Relaxed surfaces of AuBi7Ag8Cs16Cl48 (I4/mmm)

Miller indices refer to the conventional cell with roughly a = 15.2 Å, c = 21.6 Å. A slab's termination, or an adsorbate's site, needn't be the most stable one. Unless it was free, the lattice is the bulk crystal's, which may come from another functional.

A (101) slab (8 Ag, 1 Au, 7 Bi, 48 Cl and 16 Cs atoms), relaxed in r2SCAN with the first 24 atoms held:
80
Lattice="15.2483 0 0 -7.6583 13.1856 0 0 0 28.7831" pbc="T T F"
Ag 0 4.278 12.883
Ag 3.891 11.037 12.883
Ag 7.624 4.389 12.962
Ag -3.78 10.953 13.002
Cl 1.896 3.147 14.395
Cl 5.821 9.966 14.395
Cs -7.517 13.104 14.412
Cs 7.677 0.005 14.534
Cl -1.877 3.267 14.478
Cl 5.733 3.29 14.512
Cl 9.542 3.285 14.52
Cs 11.442 6.544 14.534
Cl 0 6.555 14.497
Cs 3.807 6.586 14.475
Cl 7.624 6.576 14.512
Cl -1.906 9.874 14.524
Cl 1.922 9.893 14.497
Cl 3.822 13.168 14.478
Cl -5.595 9.789 14.645
Cl -3.684 13.107 14.645
Bi 3.829 2.184 16.072
Bi 11.453 2.184 16.072
Bi 0 8.777 16.072
Bi 7.624 8.777 16.072
Cl 9.63 1.053 8.329
Cl 11.516 4.329 8.329
Cl 3.835 4.357 8.344
Cl 1.908 7.679 8.35
Cl 5.748 7.681 8.344
Cl 5.686 1.02 8.373
Cl -1.865 7.71 8.375
Cl 9.563 7.757 8.373
Cl -0.013 10.926 8.375
Cs 0.044 4.632 8.495
Cs 3.606 10.821 8.495
Cl 1.416 1.089 8.553
Cs 7.648 4.375 8.566
Cl 7.359 11.414 8.553
Cs -3.849 10.993 8.769
Bi -3.782 6.572 9.723
Bi 3.85 6.561 9.731
Bi 0.007 13.156 9.723
Au 15.059 0.109 9.899
Cl -0.23 2.036 11.228
Cl 5.714 12.362 11.228
Cs 3.852 2.106 11.257
Cs 11.247 2.304 11.314
Cs 0.011 8.771 11.286
Cs 7.703 8.797 11.257
Cl 7.627 2.181 11.488
Cl -1.888 5.371 11.483
Cl 1.904 5.368 11.469
Cl 5.726 5.481 11.482
Cl 9.534 5.495 11.488
Cl 3.904 8.843 11.469
Cl 1.997 12.12 11.483
Cl -3.732 8.685 11.557
Cl -1.794 12.051 11.557
Cl -5.689 12.052 11.66
Cl 13.528 0.99 17.325
Cl 3.667 4.533 17.339
Cl 5.512 7.739 17.339
Cs 0.101 4.454 17.354
Cs 3.79 10.861 17.354
Cs -3.651 10.879 17.47
Cl -2.03 7.685 17.575
Cl -0.075 11.081 17.575
Cl 1.842 7.717 17.867
Ag 7.72 0.527 18.099
Cl 10.074 0.846 18.109
Cl 1.983 1.545 18.114
Cl 11.918 4.05 18.109
Ag 11.012 6.246 18.099
Cl 7.25 10.695 18.114
Ag -7.137 12.886 18.085
Cl 5.445 1.207 18.157
Cl 9.281 7.871 18.157
Cs 6.964 4.769 18.378
Ag 3.616 6.696 19.232
Cl 5.089 5.848 20.872

A (101) slab (8 Ag, 1 Au, 7 Bi, 48 Cl and 16 Cs atoms), relaxed in r2SCAN with the first 36 atoms held:
80
Lattice="15.2483 0 0 -7.6583 13.1856 0 0 0 28.8609" pbc="T T F"
Cl 5.969 3.388 12.725
Cl 7.658 6.323 12.725
Cs 3.89 6.538 12.724
Cl 2.098 3.331 12.804
Cl 5.763 9.698 12.804
Cl 3.89 0.01 12.89
Cs 7.8 0.094 12.928
Cs 11.426 6.393 12.928
Cl 0.034 6.571 12.901
Cl 9.536 9.817 12.89
Cl -1.884 9.862 12.893
Cl 1.925 9.856 12.901
Cs -7.571 13.135 12.887
Cl -1.706 3.191 13.002
Cl 9.751 3.164 13.04
Cl 3.974 13.058 13.002
Ag 3.959 2.221 14.372
Ag 7.658 8.647 14.372
Ag 11.537 2.136 14.491
Ag 0.034 8.758 14.45
Cl 5.889 1.149 15.884
Cs 7.8 4.287 15.9
Cl 9.554 7.516 15.884
Cl 1.99 1.077 15.986
Cl 13.411 1.058 16.013
Cs 0.087 4.374 16.023
Cl 3.89 4.352 15.967
Cl 5.781 7.636 15.967
Cl -1.857 7.659 16
Cl 1.952 7.654 16.008
Cl 0.034 10.945 16
Cs 3.852 10.913 16.023
Cl 7.658 10.924 15.986
Cs -3.783 10.955 15.964
Cl 9.722 0.972 16.134
Cl 11.632 4.291 16.134
Cl 6.101 5.266 8.744
Ag 4.078 6.43 9.023
Cl -4.281 9.063 9.268
Cl -2.398 12.336 9.268
Ag -3.613 6.793 9.404
Ag -0.099 12.898 9.404
Cl -1.935 5.108 9.5
Cl 2.202 12.293 9.5
Cl 1.793 5.555 9.578
Cl 3.687 8.845 9.578
Cs 3.95 2.403 9.843
Cs 7.496 8.563 9.843
Cl 0.127 2.092 9.912
Cl 5.844 12.025 9.912
Cl 7.747 2.314 10.019
Cl 9.48 5.325 10.019
Cl -5.86 12.15 10.024
Cs 11.502 2.157 10.188
Cs 0.133 8.7 10.161
Bi 0.077 4.245 11.337
Au 7.691 4.35 11.342
Bi 3.958 10.987 11.337
Bi -3.951 11.052 11.316
Bi -3.677 6.595 17.703
Bi 3.745 6.622 17.716
Bi -7.582 13.142 17.722
Bi 0.04 13.053 17.703
Cs 3.761 2.081 18.872
Cs 7.679 8.888 18.872
Cs 11.634 2.08 18.982
Cl 1.793 5.539 18.992
Cl -3.792 8.848 18.992
Cs -0.016 8.787 18.98
Cl 3.701 8.854 18.992
Cl -1.965 12.021 18.992
Cl 0.08 2.179 19.095
Cl -1.795 5.59 19.134
Cl 1.855 11.93 19.134
Cl -5.665 12.038 19.093
Cl 5.745 12.022 19.095
Cl 7.754 2.06 19.374
Cl 9.703 5.446 19.374
Ag 7.411 4.512 19.565
Cl 5.343 5.701 19.825
